Relaxed surfaces of Sr7In3O2 (I4/mmm)

Miller indices refer to the conventional cell with roughly a = 5.2 Å, c = 27.2 Å. A slab's termination, or an adsorbate's site, needn't be the most stable one. Unless it was free, the lattice is the bulk crystal's, which may come from another functional.

A (001) slab with InSr5O2 beyond the crystal's formula (7 In, 6 O and 19 Sr atoms), relaxed in r2SCAN:
32
Lattice="5.0711 0 0 0 5.0711 0 0 0 49.976" pbc="T T F"
Sr 2.536 0 7.76
Sr 0 2.536 7.76
O 2.536 2.536 7.936
In 0 0 10.359
Sr 2.536 2.536 10.468
O 2.536 2.536 12.968
Sr 2.536 0 13.18
Sr 0 2.536 13.18
In 0 0 15.609
Sr 2.536 2.536 16.378
Sr 0 0 19.054
In 2.536 2.536 19.816
Sr 2.536 0 22.25
Sr 0 2.536 22.25
O 0 0 22.46
Sr 0 0 24.988
In 2.536 2.536 24.988
O 0 0 27.517
Sr 2.536 0 27.727
Sr 0 2.536 27.727
In 2.536 2.536 30.16
Sr 0 0 30.921
Sr 2.536 2.536 33.598
In 0 0 34.367
Sr 2.536 0 36.796
Sr 0 2.536 36.796
O 2.536 2.536 37.008
Sr 2.536 2.536 39.508
In 0 0 39.617
O 2.536 2.536 42.04
Sr 2.536 0 42.216
Sr 0 2.536 42.216

A (001) slab with InSr7O2 beyond the crystal's formula (16 In, 12 O and 42 Sr atoms, net moment 0.9 μB), relaxed in r2SCAN:
70
Lattice="5.0711 0 0 0 10.1423 0 0 0 56.3472" pbc="T T F"
Sr 2.536 2.324 8.176
Sr 2.536 7.818 8.176
In 0 0 8.537
O 2.536 2.577 10.652
O 2.536 7.565 10.652
Sr 0 2.521 10.938
Sr 2.536 5.071 10.945
Sr 0 7.621 10.938
Sr 2.536 0 10.976
In 0 5.071 13.514
In 0 0 13.563
Sr 2.536 2.55 13.703
Sr 2.536 7.592 13.703
O 2.536 2.541 16.107
O 2.536 7.602 16.107
Sr 2.536 0 16.359
Sr 0 2.537 16.368
Sr 2.536 5.071 16.379
Sr 0 7.605 16.368
In 0 0 18.797
In 0 5.071 18.806
Sr 2.536 2.534 19.612
Sr 2.536 7.609 19.612
Sr 0 0 22.27
Sr 0 5.071 22.276
In 2.536 2.535 23.025
In 2.536 7.608 23.025
Sr 2.536 0 25.449
Sr 0 2.537 25.449
Sr 2.536 5.071 25.449
Sr 0 7.606 25.449
O 0 0 25.647
O 0 5.071 25.647
Sr 0 0 28.177
In 2.536 2.535 28.177
Sr 0 5.071 28.177
In 2.536 7.607 28.177
O 0 0 30.711
O 0 5.071 30.712
Sr 2.536 0 30.905
Sr 0 2.536 30.905
Sr 2.536 5.071 30.904
Sr 0 7.606 30.905
In 2.536 2.535 33.327
In 2.536 7.608 33.327
Sr 0 0 34.077
Sr 0 5.071 34.07
Sr 2.536 2.534 36.734
Sr 2.536 7.609 36.734
In 0 0 37.55
In 0 5.071 37.541
Sr 2.536 0 39.987
Sr 0 2.537 39.978
Sr 2.536 5.071 39.967
Sr 0 7.605 39.978
O 2.536 2.541 40.238
O 2.536 7.602 40.238
Sr 2.536 2.551 42.643
Sr 2.536 7.592 42.643
In 0 0 42.782
In 0 5.071 42.831
Sr 2.536 0 45.368
Sr 0 2.521 45.407
Sr 2.536 5.071 45.4
Sr 0 7.621 45.407
O 2.536 2.577 45.692
O 2.536 7.566 45.692
In 0 0 47.807
Sr 2.536 2.323 48.169
Sr 2.536 7.819 48.169

A (001) slab (6 In, 4 O and 14 Sr atoms, net moment 1 μB), relaxed in r2SCAN:
24
Lattice="5.0711 0 0 0 5.0711 0 0 0 41.8054" pbc="T T F"
Sr 2.536 2.536 8.16
In 0 0 8.487
O 2.536 2.536 10.809
Sr 2.536 0 10.921
Sr 0 2.536 10.921
In 0 0 13.568
Sr 2.536 2.536 13.627
O 2.536 2.536 16.068
Sr 2.536 0 16.328
Sr 0 2.536 16.328
In 0 0 18.772
Sr 2.536 2.536 19.586
Sr 0 0 22.219
In 2.536 2.536 23.034
Sr 2.536 0 25.478
Sr 0 2.536 25.478
O 0 0 25.737
Sr 0 0 28.178
In 2.536 2.536 28.238
Sr 2.536 0 30.884
Sr 0 2.536 30.884
O 0 0 30.997
In 2.536 2.536 33.318
Sr 0 0 33.646

A (001) slab with Sr2 beyond the crystal's formula (12 In, 8 O and 30 Sr atoms, net moment 1 μB), relaxed in r2SCAN:
50
Lattice="5.0711 0 0 0 10.1423 0 0 0 44.4835" pbc="T T F"
Sr 2.536 2.737 7.439
Sr 2.536 7.405 7.439
In 0 5.071 7.869
O 2.536 2.453 9.784
O 2.536 7.689 9.784
Sr 2.536 0 10.335
Sr 0 2.522 10.27
Sr 2.536 5.071 10.305
Sr 0 7.62 10.27
In 0 0 12.744
In 0 5.071 12.744
Sr 2.536 2.498 13.73
Sr 2.536 7.644 13.73
Sr 0 0 16.312
Sr 0 5.071 16.303
In 2.536 2.542 17.094
In 2.536 7.6 17.094
Sr 2.536 0 19.504
Sr 0 2.538 19.509
Sr 2.536 5.071 19.513
Sr 0 7.604 19.509
O 0 0 19.705
O 0 5.071 19.721
Sr 0 0 22.235
In 2.536 2.536 22.238
Sr 0 5.071 22.243
In 2.536 7.606 22.238
O 0 0 24.754
O 0 5.071 24.771
Sr 2.536 0 24.964
Sr 0 2.533 24.968
Sr 2.536 5.071 24.973
Sr 0 7.609 24.968
In 2.536 2.529 27.383
In 2.536 7.613 27.383
Sr 0 0 28.177
Sr 0 5.071 28.166
Sr 2.536 2.573 30.751
Sr 2.536 7.569 30.751
In 0 0 31.738
In 0 5.071 31.737
Sr 2.536 5.071 34.146
Sr 2.536 0 34.177
Sr 0 2.55 34.212
Sr 0 7.593 34.212
O 2.536 2.619 34.698
O 2.536 7.524 34.698
In 0 0 36.612
Sr 2.536 2.334 37.043
Sr 2.536 7.808 37.043

A (001) slab with Sr2 beyond the crystal's formula (12 In, 8 O and 30 Sr atoms, net moment 2.5 μB), relaxed in r2SCAN:
50
Lattice="5.0711 0 0 0 10.1423 0 0 0 47.1616" pbc="T T F"
Sr 2.536 2.536 8.014
Sr 0 5.078 10.823
Sr 0 10.136 10.823
In 2.536 7.607 11.126
In 2.536 2.536 11.194
O 0 0.001 13.471
O 0 5.071 13.471
Sr 2.536 0 13.594
Sr 0 2.536 13.604
Sr 2.536 5.071 13.594
Sr 0 7.607 13.597
In 2.536 2.536 16.249
In 2.536 7.607 16.243
Sr 0 0.001 16.311
Sr 0 5.07 16.311
O 0 0 18.75
O 0 5.071 18.751
Sr 2.536 0.002 19.007
Sr 0 2.535 19.009
Sr 2.536 5.069 19.008
Sr 0 7.607 19.007
In 2.536 2.535 21.455
In 2.536 7.607 21.45
Sr 0 0.001 22.266
Sr 0 5.07 22.262
Sr 2.536 2.536 24.9
Sr 2.536 7.606 24.896
In 0 -0.001 25.711
In 0 5.072 25.706
Sr 2.536 0 28.155
Sr 0 2.537 28.154
Sr 2.536 5.071 28.153
Sr 0 7.605 28.154
O 2.536 2.536 28.41
O 2.536 7.606 28.412
In 0 0 30.919
Sr 2.536 2.537 30.85
In 0 5.071 30.913
Sr 2.536 7.605 30.851
Sr 2.536 0 33.565
Sr 0 2.535 33.567
Sr 2.536 5.071 33.558
Sr 0 7.607 33.567
O 2.536 2.536 33.691
O 2.536 7.606 33.69
In 0 0 36.035
In 0 5.071 35.968
Sr 2.536 2.529 36.338
Sr 2.536 7.613 36.338
Sr 0 5.07 39.147
